Relaxed structures: Cr4VTe8

In Cr4VTe8, one Te atom in 16 (4-fold site) was replaced by As, Br or Sb. All runs used one cell of 26 atoms, in which the atoms and the lattice relaxed.

Cr4VTe8 (P-3m1), spin-polarized, relaxed in PBEsol:
{"group": "P-3m1", "cell": {"a": 7.75, "c": 5.9}, "sites": [["Cr", "1a", 0, 0, 0], ["Cr", "3f", 0, 0.5, 0.5], ["Te", "2d", "1/3", "2/3", 0.2508], ["Te", "6i", 0.1685, 0.3369, 0.755], ["V", "1b", 0, 0, 0.5]]}

As substituting for Te (4-fold site) in Cr4VTe8 (P-3m1), 1 in 16, spin-polarized, relaxed in PBEsol:
26
Lattice="7.637 -0.0216 0.0488 -3.8372 6.6462 0 0.0743 0.0429 11.8033" pbc="T T T"
Cr 3.769 6.607 0.073
Te 0.043 2.295 1.39
Te -1.828 5.536 1.39
Te 3.833 2.213 1.513
Te 1.947 5.555 1.735
Cr -1.875 3.348 2.925
V 0.281 0.162 2.995
Cr 3.662 0.084 3.099
Cr 1.904 3.129 3.099
Te 5.763 1.109 4.446
Te 3.842 4.437 4.446
Te -0.014 4.423 4.472
As 1.931 1.115 4.552
Cr 0.115 0.066 5.85
Te 1.882 5.517 7.229
Te 3.866 2.232 7.323
Te 0.046 2.245 7.367
Te -1.87 5.564 7.367
Cr 3.931 0.024 8.829
Cr 1.986 3.393 8.829
Cr 5.73 3.308 8.904
V 3.698 6.566 8.872
Te 1.928 1.113 10.24
Te 0.041 4.455 10.306
Te 5.713 1.129 10.462
Te 3.834 4.384 10.462

Br substituting for Te (4-fold site) in Cr4VTe8 (P-3m1), 1 in 16, spin-polarized, relaxed in PBEsol:
26
Lattice="7.7379 -0.0027 0.0052 -3.8714 6.7054 0 0.0081 0.0046 11.8625" pbc="T T T"
Te -0.02 2.259 1.439
Te -1.925 5.559 1.439
Te 3.882 2.241 1.477
Te 1.914 5.575 1.526
V 0.029 0.017 2.958
Cr 3.843 0.023 2.959
Cr 1.941 3.316 2.959
Cr 5.803 3.35 2.984
Br 1.908 1.102 4.413
Te 0.02 4.482 4.43
Te 5.775 1.121 4.481
Te 3.858 4.44 4.481
Cr 3.828 6.68 5.955
Te 0.005 2.279 7.35
Te -1.896 5.57 7.35
Te 3.886 2.244 7.441
Te 1.938 5.589 7.474
Cr 3.828 0.01 8.913
V 0.103 0.059 8.903
Cr 1.923 3.31 8.913
Cr -1.91 3.367 8.888
Te 5.802 1.117 10.375
Te 0.007 4.475 10.379
Te 3.868 4.467 10.375
Te 1.986 1.147 10.489
Cr 3.847 6.692 11.864

Sb substituting for Te (4-fold site) in Cr4VTe8 (P-3m1), 1 in 16, spin-polarized, relaxed in PBEsol:
26
Lattice="7.7317 0.0115 0.0045 -3.8559 6.6785 0 0.0069 0.004 11.7941" pbc="T T T"
Cr 0.022 0.013 0.003
Te 1.829 5.508 1.268
Te 3.893 2.248 1.478
Te 0.015 2.175 1.59
Te -1.965 5.604 1.59
Cr 1.981 3.424 2.934
V 3.571 6.514 2.939
Cr 0.1 6.683 2.934
Cr 5.78 3.337 3.001
Sb 1.86 1.074 4.271
Te 0.014 4.46 4.425
Te 5.723 1.145 4.542
Te 3.853 4.384 4.542
Cr 0.025 0.014 5.883
Te 0.059 2.29 7.274
Te -1.843 5.585 7.274
Te 3.864 2.231 7.366
Te 1.999 5.607 7.442
V 0.147 0.085 8.843
Cr -1.898 3.356 8.78
Cr 3.852 0.022 8.868
Cr 1.945 3.325 8.868
Te 5.836 1.154 10.305
Te -0.008 4.448 10.308
Te 3.918 4.477 10.305
Te 2.023 1.168 10.446
